Relaxed point defects in Ni2BeSi (P21)

Each is one defect in a periodic cell, named by the atoms that it adds and removes. Nearby atoms may have rearranged, and its site needn't be the most stable one. Unless it was free, the lattice is the bulk crystal's, which may come from another functional.

One interstitial H atom (Be16HNi32Si16), relaxed in r2SCAN with the lattice free:
65
Lattice="0.0069 -8.684 -0.0035 -0.041 -21.7065 8.5931 -8.5314 21.7116 -12.8808" pbc="T T T"
Be -7.862 14.372 -11.155
Be -7.881 10.192 -11.115
H -8.372 15.918 -11.073
Si -7.105 11.52 -9.063
Ni -7.915 4.971 -9.05
Si -7.079 7.177 -9.024
Ni -7.922 9.313 -9.037
Si -5.68 5.009 -8.124
Si -5.69 9.356 -8.12
Ni -7.042 3.722 -6.924
Ni -7.042 8.066 -6.898
Be -7.898 1.508 -6.829
Be -7.908 5.85 -6.823
Be -4.913 3.675 -6.071
Be -4.919 8.017 -6.061
Ni -5.767 1.54 -5.982
Ni -5.779 5.883 -5.98
Ni -7.947 -3.709 -4.75
Si -7.121 -1.504 -4.775
Ni -7.94 0.63 -4.753
Ni -3.645 0.631 -4.755
Si -7.119 2.854 -4.806
Ni -3.654 4.972 -4.752
Si -5.713 -3.663 -3.828
Ni -4.89 -1.54 -3.846
Si -5.711 0.674 -3.821
Ni -4.905 2.805 -3.841
Ni -7.038 -9.344 -2.622
Ni -7.044 -4.967 -2.601
Ni -2.762 -4.964 -2.626
Ni -2.764 -0.624 -2.623
Be -3.627 -2.834 -2.534
Be -3.631 1.507 -2.533
Be -4.922 -9.354 -1.774
Be -4.929 -5.013 -1.767
Ni -5.789 -11.482 -1.682
Ni -5.796 -7.141 -1.677
Ni -1.499 -2.792 -1.695
Ni -1.497 1.557 -1.68
Si -2.847 -10.183 -0.483
Ni -3.665 -8.051 -0.462
Si -2.861 -5.836 -0.488
Ni -3.676 -3.707 -0.462
Ni -0.608 -10.226 0.443
Si -1.445 -8.032 0.45
Ni -0.623 -5.893 0.448
Ni -4.907 -14.565 0.459
Ni -4.912 -10.221 0.45
Si -1.456 -3.657 0.457
Ni -2.805 -13.645 1.662
Ni -2.79 -9.313 1.676
Be -3.65 -15.87 1.764
Be -3.656 -11.514 1.763
Be -0.652 -9.343 2.516
Ni -1.526 -15.83 2.606
Be -0.816 -13.582 2.633
Ni -1.53 -11.459 2.604
Si -2.876 -18.861 3.821
Si -2.877 -14.526 3.818
Ni -0.636 -18.901 4.745
Ni -0.641 -14.558 4.745
Si -1.456 -21.022 4.771
Si -1.453 -16.691 4.761
Be -0.676 -26.701 6.809
Be -0.68 -22.371 6.816
